Relaxed crystal structures

Zn2SbAs (Pca21), relaxed in r2SCAN+rVV10:
{"group": "Pca2_1", "cell": {"a": 7.446, "b": 5.926, "c": 7.799}, "sites": [["Sb", "4a", 0.0829, 0.8885, 0.108], ["As", "4a", 0.9248, 0.6077, 0.8978], ["Zn", "4a", 0.1184, 0.2339, 0.8739], ["Zn", "4a", 0.8984, 0.3088, 0.1347]]}

SbAsTe3 (R3m), relaxed in r2SCAN+rVV10:
{"group": "R3m", "cell": {"a": 4.165, "c": 30.457}, "sites": [["Te", "3a", 0, 0, 0], ["Sb", "3a", 0, 0, 0.3998], ["Te", "3a", 0, 0, 0.7909], ["As", "3a", 0, 0, 0.6074], ["Te", "3a", 0, 0, 0.2241]]}

IrSbAs (P21/c), relaxed in r2SCAN+rVV10:
{"group": "P2_1/c", "cell": {"a": 6.361, "b": 6.326, "c": 6.422, "beta": 113.73}, "sites": [["Ir", "4e", 0.2848, 0.008, 0.2963], ["As", "4e", 0.3473, 0.3638, 0.1779], ["Sb", "4e", 0.1542, 0.6278, 0.3701]]}

Cd4Sb3As (Pc), relaxed in r2SCAN+rVV10:
{"group": "Pc", "cell": {"a": 6.37, "b": 8.169, "c": 8.441, "beta": 89.98}, "sites": [["Sb", "2a", 0.133, 0.8165, 0.102], ["As", "2a", 0.8642, 0.6848, 0.9005], ["Sb", "2a", 0.3581, 0.6694, 0.6017], ["Sb", "2a", 0.6446, 0.8257, 0.3985], ["Cd", "2a", 0.4611, 0.8639, 0.8671], ["Cd", "2a", 0.5681, 0.6291, 0.1297], ["Cd", "2a", 0.0374, 0.609, 0.3649], ["Cd", "2a", 0.9568, 0.8692, 0.6449]]}

Hg2SbAs (Pca21), relaxed in r2SCAN+rVV10:
{"group": "Pca2_1", "cell": {"a": 8.178, "b": 7.872, "c": 6.658}, "sites": [["Sb", "4a", 0.0958, 0.8212, 0.135], ["As", "4a", 0.9101, 0.675, 0.8627], ["Hg", "4a", 0.8388, 0.8785, 0.4363], ["Hg", "4a", 0.1443, 0.6007, 0.565]]}
